Relaxed surfaces of La12Sn5S28 (P1)

Miller indices refer to the conventional cell with roughly a = 10.4 Å, b = 12.0 Å, c = 12.0 Å, alpha = 60.6°, beta = 64.4°, gamma = 64.4°. A slab's termination, or an adsorbate's site, needn't be the most stable one. Unless it was free, the lattice is the bulk crystal's, which may come from another functional.

A (011) slab (24 La, 56 S and 10 Sn atoms), relaxed in r2SCAN+rVV10 with the first 45 atoms held:
90
Lattice="10.2842 0 0 0 12.1544 0 0 0 32.6892" pbc="T T F"
S 0.682 1.423 12.124
S 0.655 7.415 12.192
La 8.284 5.819 12.685
La 8.253 0.037 12.867
S 2.688 10.184 12.863
Sn 2.66 0.388 13.018
Sn 2.708 6.443 12.992
S 2.7 4.091 13.144
S 8.136 2.848 13.54
S 8.074 8.606 13.837
La 5.211 9.121 14.004
La 5.36 2.865 14.06
S 5.929 11.913 14.53
S 6.086 5.836 14.627
La 0.582 9.117 14.67
La 0.418 2.873 14.811
S 10.035 11.903 15.02
S 2.95 1.386 15.175
S 9.867 5.832 15.152
S 2.967 7.456 15.17
Sn 7.843 7.224 15.972
S 2.416 10.469 16.717
S 2.36 4.365 16.804
S 5.883 8.632 16.841
S 5.563 2.81 16.909
La 4.918 -0.001 17.137
La 4.773 5.858 17.227
S 9.584 8.626 17.246
S 9.726 2.8 17.455
La 0.032 0.011 17.85
La 0.125 5.818 18.06
S 7.525 5.835 18.148
S 7.539 11.911 18.342
S 2.685 0.996 18.925
S 2.676 7.088 18.937
Sn 2.639 9.443 18.873
La 7.378 2.822 19.045
Sn 2.75 3.343 18.966
La 7.463 9.144 19.252
S 4.711 10.439 19.605
S 4.715 4.384 19.889
S 0.861 10.453 20.152
S 1.083 4.357 20.383
S 9.597 1.376 20.606
S 9.554 7.437 20.57
S 7.239 4.52 7.824
S 7.622 10.692 7.773
S 0.286 2.815 8.02
S 3.599 1.332 8.062
S 0.115 8.529 8.152
La 9.984 5.706 8.412
La 9.871 0.231 8.457
S 4.442 8.965 8.537
La 5.217 6.349 9.147
S 2.382 0.032 9.172
S 2.454 5.718 9.262
La 5.315 11.556 9.344
Sn 8.42 9.391 9.669
Sn 7.679 3.472 9.937
S 7.676 1.115 10.069
S 7.873 7.096 10.067
La 2.131 8.853 10.098
La 2.26 2.93 10.193
S 9.796 4.311 10.854
S 10.078 10.701 10.871
S 5.929 4.439 11.289
S 6.625 10.229 11.416
S 4.417 1.328 11.647
S 4.397 7.525 11.692
S 5.857 7.491 20.962
S 5.801 1.297 21.053
S 7.866 4.165 21.685
La 3.093 11.847 21.658
La 3.064 6.067 21.803
Sn 7.875 0.453 22.009
Sn 7.819 6.504 21.997
S 7.837 10.233 22.078
S 2.956 8.832 22.46
La 0.107 3.16 22.85
La 0.183 8.876 22.859
S 2.877 2.341 23.086
La 5.655 3.107 23.271
S 0.769 5.834 23.403
La 5.563 8.819 23.484
S 0.912 11.647 23.583
S 5.025 5.745 23.799
S 4.771 11.554 24.017
S 8.073 1.667 24.095
S 8.108 7.546 24.135
Sn 2.7 0.493 25.06

A (001) slab (24 La, 56 S and 10 Sn atoms), relaxed in r2SCAN+rVV10 with the first 55 atoms held:
90
Lattice="10.2842 0 0 -5.1414 10.7686 0 0 0 35.8622" pbc="T T F"
La -0.37 6.695 12.332
S -2.467 8.8 12.279
S 2.993 1.953 12.741
La 5.266 7.36 12.833
S 2.383 7.443 12.869
S 4.411 10.346 12.911
La 0.217 2.392 13.02
S 0.682 10.749 13.121
S 7.501 5.504 13.326
La 5.56 3.017 13.437
Sn 7.801 0.135 14.48
S 0.42 4.714 14.671
La -2.031 10.582 14.685
S 8.092 2.48 14.87
S 4.584 5.16 14.986
S -0.427 8.063 15.049
S 6.224 8.456 15.349
Sn -2.393 6.714 15.389
S 0.786 1.03 15.852
La 2.235 6.486 15.864
S 4.892 1.429 16.135
S 2.688 9.447 16.341
La -0.225 3.319 17.121
S -2.458 5.358 17.305
La 5.174 3.915 17.513
S 4.455 6.961 17.938
La 5.211 9.791 17.862
S 2.396 4.178 18.001
S -2.211 9.363 18.192
La 0.582 10.339 18.24
S 7.558 2.023 18.276
S 0.655 7.333 18.25
Sn 2.708 7.446 19.504
La -2 6.84 19.846
S 0.74 1.09 19.864
S -0.432 4.393 19.928
S 2.967 9.816 19.894
S 4.441 1.422 20.097
S 6.002 4.852 20.225
Sn 7.78 3.227 20.339
Sn -2.441 10.348 20.538
La 2.32 3.371 20.8
S 6.086 8.455 20.926
S -0.417 8.886 21.225
S 2.7 6.246 21.533
S 7.817 1.952 22.32
La 4.773 10.616 22.373
S -2.149 5.873 22.783
La 5.266 0.512 22.875
S 2.383 0.595 22.911
S 4.411 3.498 22.952
La 5.36 6.313 23.061
S 0.682 3.901 23.162
S 2.36 9.425 23.368
La 0.418 6.938 23.478
S -0.777 3.26 7.575
S 5.682 3.414 8.068
S -2.474 8.208 8.096
S 2.789 5.403 8.189
La -0.159 5.881 8.278
La 5.672 6.233 8.629
Sn 7.788 3.32 9.191
S 4.804 0.338 9.704
S 1.106 0.74 9.804
La 3.183 2.711 9.836
S 0.752 7.918 9.923
Sn -2.369 9.791 9.987
S -2.287 5.591 10.098
S 4.357 8.209 10.08
Sn 2.659 6.322 10.555
S 0.889 4.464 10.868
La 2.28 10.116 10.922
S 4.7 4.915 11.19
S 7.865 2.188 11.285
S 5.569 8.727 24.535
Sn 2.669 3.907 24.63
La 8.294 3.749 24.736
S 2.944 6.3 24.924
S -0.684 9.236 24.949
S 9.731 1.119 25.228
S 6.204 1.594 25.473
Sn 2.583 10.535 25.538
S 6.103 5.208 25.678
La -3.051 10.685 25.759
S -0.318 5.666 26.053
S 2.638 2.582 26.546
La 4.999 7.351 26.814
La -0.395 7.978 27.294
S 2.474 9.005 27.394
S -3.023 8.797 27.863

A (010) slab (24 La, 56 S and 10 Sn atoms), relaxed in r2SCAN+rVV10 with the first 51 atoms held:
90
Lattice="10.2842 0 0 5.1413 10.7799 0 0 0 36.0171" pbc="T T F"
La 5.56 0.248 12.043
S 7.841 2.312 12.106
S 12.967 6.573 12.817
S 5.562 9.261 13.175
La 3.141 3.667 13.273
S 9.725 8.805 13.475
Sn 7.849 3.765 13.962
S 9.596 5.4 14.079
S 5.797 4.974 14.312
S 11.227 2.073 14.385
La 7.376 7.505 14.392
S 12.643 10.226 14.4
S 4.724 1.638 14.677
Sn 13.033 7.864 14.777
La 15.055 10.72 15.871
S 8.109 2.54 16.028
S 2.931 4.29 16.224
S 4.714 7.691 16.157
Sn 2.701 1.747 16.29
La 10.407 10.01 16.308
S 11.365 7.268 16.414
S 7.524 9.947 16.372
La 10.353 4.442 16.744
S 7.829 5.984 16.976
La 5.724 3.891 17.117
S 11.024 1.825 17.942
S 12.958 10.003 17.851
S 4.441 1.487 18.166
La 13.394 7.114 18.636
Sn 7.801 7.188 19.01
S 9.552 8.852 19.061
S 11.07 5.584 19.345
S 7.558 2.965 19.388
S 5.824 8.51 19.36
S 4.892 5.175 19.613
La 2.32 0.124 19.726
Sn 7.78 0.605 19.759
S 9.852 0.564 20.995
La 10.059 3.569 21.015
S 8.091 5.971 21.053
S 6.002 0.121 21.315
S 13.277 8.146 21.336
La 5.174 2.988 21.428
S 2.396 2.438 21.496
La 10.501 7.727 21.644
La 5.56 7.111 22.074
S 7.841 9.175 22.137
S 7.826 2.657 22.848
S 10.705 5.344 23.206
La 13.425 10.53 23.304
S 4.584 4.889 23.506
S 2.605 2.972 7.661
La 3.092 0.403 8.81
S 9.186 1.737 8.858
Sn 7.4 0.009 9.022
S 5.715 1.753 9.202
S 12.667 6.784 9.281
Sn 2.605 4.407 9.505
S 6.072 9.656 9.514
S 10.224 9.292 9.601
La 7.478 3.869 9.871
S 4.71 4.502 10.814
La 4.861 7.543 10.928
S 11.039 4.008 11.085
S 13.215 9.83 11.138
S 7.617 6.352 11.202
S 2.996 1.33 11.406
La 10.438 6.944 11.377
La 10.463 0.838 11.533
S 4.449 1.474 24.034
Sn 7.824 10.641 23.961
S 0.627 1.114 24.169
S 11.227 8.913 24.329
S 7.556 6.207 24.516
La 2.252 3.551 24.625
S 4.742 8.54 24.554
Sn 7.871 3.811 24.99
La 10.053 6.797 25.788
S 8.036 9.352 26.016
La 5.22 6.189 26.144
S 8.011 0.37 26.202
S 9.879 3.815 26.296
S 12.734 5.984 26.354
Sn 12.99 8.619 26.502
La 5.06 0.506 26.617
S 6.069 3.423 26.561
La 0.551 0.109 26.815
S 2.65 1.932 27.134
S 10.962 8.71 27.856
S 4.663 8.403 28
